Relaxed structures: Fm-3m Rb2Se(110) on F-43m BeTe(110)

1 cell of Rb2Se(110) on 2 of BeTe(110), with [1-10] along [001]; the film is strained by −0.1% and −0.1% in the plane and +0.1% along its normal. The learned potential PET-MAD placed the film on the substrate, for up to three pairs of terminations. DFT then relaxed up to 6 Å on each side of the interface, with the rest of the substrate held and the rest of the film rigid, and the same atoms of each slab alone.

The interface (20 Be, 14 Rb, 7 Se and 20 Te atoms), relaxed in r2SCAN+rVV10:
61
Lattice="0 5.6448 0 -7.983 0 0 0 0 50.4" pbc="T T F"
Te -7.978 1.301 6.608
Te -3.986 1.301 6.608
Be -5.982 2.413 7.25
Be -1.99 2.413 7.25
Be -7.981 0.013 8.69
Be -3.989 0.013 8.69
Te -5.985 4.237 8.773
Te -1.993 4.237 8.773
Te -7.981 1.399 10.737
Te -3.989 1.399 10.737
Be -5.985 2.812 10.763
Be -1.994 2.812 10.763
Be -3.991 0 12.733
Be 0 0 12.733
Te -5.987 4.234 12.733
Te -1.996 4.234 12.733
Te -3.991 1.411 14.729
Te 0 1.411 14.729
Be -5.987 2.822 14.729
Be -1.996 2.822 14.729
Be -3.991 0 16.725
Be 0 0 16.725
Te -5.987 4.234 16.725
Te -1.996 4.234 16.725
Te -3.991 1.411 18.721
Te 0 1.411 18.721
Be -5.987 2.822 18.721
Be -1.996 2.822 18.721
Be -3.992 0.025 20.748
Te -5.975 4.234 20.704
Te -2.011 4.231 20.711
Be -0.002 5.617 20.669
Te -0.004 1.448 22.635
Be -5.946 2.833 22.706
Be -2.049 2.829 22.717
Te -3.997 1.393 22.789
Be -7.963 5.178 24.012
Te -5.981 4.172 24.738
Te -1.984 4.206 24.742
Be -4.036 0.05 24.915
Rb -7.774 1.736 26.452
Se -4.232 0.869 26.911
Rb -3.305 3.63 27.872
Rb -6.218 0.455 29.597
Se -0.247 3.325 29.699
Rb -2.094 0.573 29.771
Se -4.224 0.487 32.476
Rb -6.22 3.309 32.476
Rb -2.229 3.309 32.476
Rb -6.22 0.487 35.306
Rb -2.229 0.487 35.306
Se -0.233 3.309 35.306
Se -4.224 0.487 38.135
Rb -6.22 3.309 38.135
Rb -2.229 3.309 38.135
Rb -6.242 0.489 40.91
Rb -2.213 0.491 40.916
Se -0.239 3.314 41.068
Se -4.236 0.496 43.614
Rb -6.122 3.321 43.833
Rb -2.352 3.316 43.819

The strained slab of Fm-3m Rb2Se(110) alone (14 Rb and 7 Se atoms), relaxed in r2SCAN+rVV10:
21
Lattice="0 5.6448 0 -7.983 0 0 0 0 30.24" pbc="T T F"
Rb -6.108 3.32 6.597
Rb -2.333 3.322 6.606
Se -4.222 0.502 6.812
Se -0.226 3.322 9.358
Rb -6.232 0.498 9.513
Rb -2.2 0.495 9.507
Se -4.214 0.491 12.287
Rb -6.21 3.313 12.287
Rb -2.218 3.313 12.287
Rb -6.21 0.491 15.116
Rb -2.218 0.491 15.116
Se -0.222 3.313 15.116
Se -4.214 0.491 17.946
Rb -6.21 3.313 17.946
Rb -2.218 3.313 17.946
Rb -6.232 0.493 20.72
Rb -2.202 0.495 20.727
Se -0.229 3.318 20.879
Se -4.225 0.5 23.425
Rb -6.112 3.325 23.643
Rb -2.341 3.32 23.629
